Relaxed structures from a DFT study of a free-standing (11-20) film of 6 cation layers cut from α (corundum, R-3c) Al2O3; indexed on a 4.8 × 4.8 × 13.0 Å cell, with 2 × (O replaced by 2 F) on each face per 36 Å² cell

They can include metastable forms, forms that only their symmetry keeps from distorting, and reference structures, such as a clean host or a free molecule. Many lattices were held, and may come from another functional. Learned potentials proposed many of the starting structures, and made any amorphous part.

A film (24 Al, 8 F and 32 O atoms), relaxed in r2SCAN+rVV10:
64
Lattice="5.1177 0 0 0.7097 6.946 0 0 0 29" pbc="T T F"
F 3.242 0.662 6.994
F 0.559 5.187 7.222
F 3.045 5.141 7.752
F 0.818 0.61 7.897
O 4.745 2.774 7.921
Al 4.049 1.09 8.381
Al 4.53 4.485 8.469
Al 1.603 5.857 8.556
Al 1.152 2.45 8.782
O 4.961 6.3 9.231
O 1.241 4.161 9.327
O 2.692 1.768 9.436
O 0.177 1.688 10.106
O 3.79 4.152 10.192
O 2.422 6.277 10.18
Al 3.851 2.449 10.93
Al 4.239 5.922 10.879
Al 1.627 0.992 10.981
Al 2.009 4.52 10.959
O 3.401 0.671 11.651
O 2.076 2.803 11.669
O 0.541 5.222 11.85
O 3.093 5.221 12.385
O 0.853 0.67 12.609
O 4.622 2.805 12.586
Al 4.177 1.033 13.308
Al 1.291 2.454 13.317
Al 4.533 4.512 13.3
Al 1.646 5.916 13.322
O 1.207 4.155 14.042
O 4.97 6.277 14.035
O 2.736 1.744 14.229
O 5.295 1.744 14.771
O 3.766 4.156 14.958
O 2.411 6.277 14.966
Al 1.618 1.034 15.692
Al 3.85 2.455 15.683
Al 1.974 4.513 15.7
Al 4.205 5.916 15.678
O 3.411 0.671 16.392
O 2.063 2.805 16.414
O 0.534 5.221 16.616
O 3.1 5.222 17.15
O 0.842 0.672 17.35
O 4.635 2.804 17.331
Al 4.186 0.993 18.019
Al 4.568 4.521 18.041
Al 1.291 2.449 18.07
Al 1.679 5.922 18.121
O 1.231 4.153 18.808
O 4.981 6.278 18.82
O 2.736 1.69 18.894
O 5.25 1.769 19.564
O 3.8 4.162 19.673
O 2.401 6.302 19.769
Al 3.711 2.451 20.218
Al 4.161 5.858 20.444
Al 1.97 4.486 20.532
Al 1.489 1.091 20.619
F 3.376 0.612 21.103
O 2.185 2.776 21.079
F 5.603 5.143 21.248
F 3.117 5.188 21.778
F 0.682 0.667 22.006

A film (24 Al, 8 F and 32 O atoms), relaxed in r2SCAN+rVV10:
64
Lattice="5.1177 0 0 0.7097 6.946 0 0 0 29" pbc="T T F"
F 2.248 2.643 7.023
F 5.613 5.163 7.19
F 3.063 5.234 7.72
F 0.8 0.528 7.829
O 4.737 2.701 7.885
Al 1.362 2.532 8.429
Al 4.49 4.396 8.416
Al 1.571 5.813 8.529
Al 4.241 1.16 8.67
O 4.939 6.33 9.195
O 1.216 4.156 9.275
O 2.701 1.719 9.438
O 0.178 1.715 10.064
O 3.768 4.147 10.141
O 2.395 6.27 10.152
Al 1.623 1.02 10.909
Al 3.85 2.469 10.943
Al 1.975 4.51 10.912
Al 4.203 5.918 10.852
O 3.399 0.67 11.63
O 2.074 2.809 11.639
O 5.639 5.218 11.81
O 3.087 5.213 12.344
O 0.853 0.676 12.563
O 4.624 2.811 12.567
Al 4.18 1.026 13.279
Al 1.294 2.45 13.285
Al 4.534 4.519 13.272
Al 1.649 5.922 13.279
O 1.21 4.156 14.006
O 4.973 6.274 14.003
O 2.739 1.743 14.199
O 0.18 1.741 14.739
O 3.768 4.156 14.927
O 2.414 6.278 14.929
Al 4.207 5.916 15.649
Al 1.621 1.032 15.66
Al 3.852 2.454 15.651
Al 1.975 4.513 15.664
O 3.414 0.67 16.361
O 2.065 2.806 16.381
O 0.537 5.221 16.584
O 3.102 5.223 17.118
O 0.845 0.671 17.318
O 4.637 2.803 17.3
Al 4.188 0.992 17.988
Al 1.294 2.449 18.038
Al 4.57 4.52 18.01
Al 1.682 5.922 18.09
O 1.233 4.153 18.777
O 4.983 6.278 18.789
O 2.738 1.689 18.863
O 5.252 1.768 19.533
O 3.802 4.162 19.642
O 2.403 6.301 19.739
Al 3.713 2.45 20.187
Al 4.163 5.858 20.414
Al 1.973 4.485 20.501
Al 1.491 1.091 20.589
O 2.187 2.775 21.048
F 3.378 0.611 21.073
F 5.606 5.143 21.218
F 3.119 5.187 21.748
F 0.684 0.667 21.977
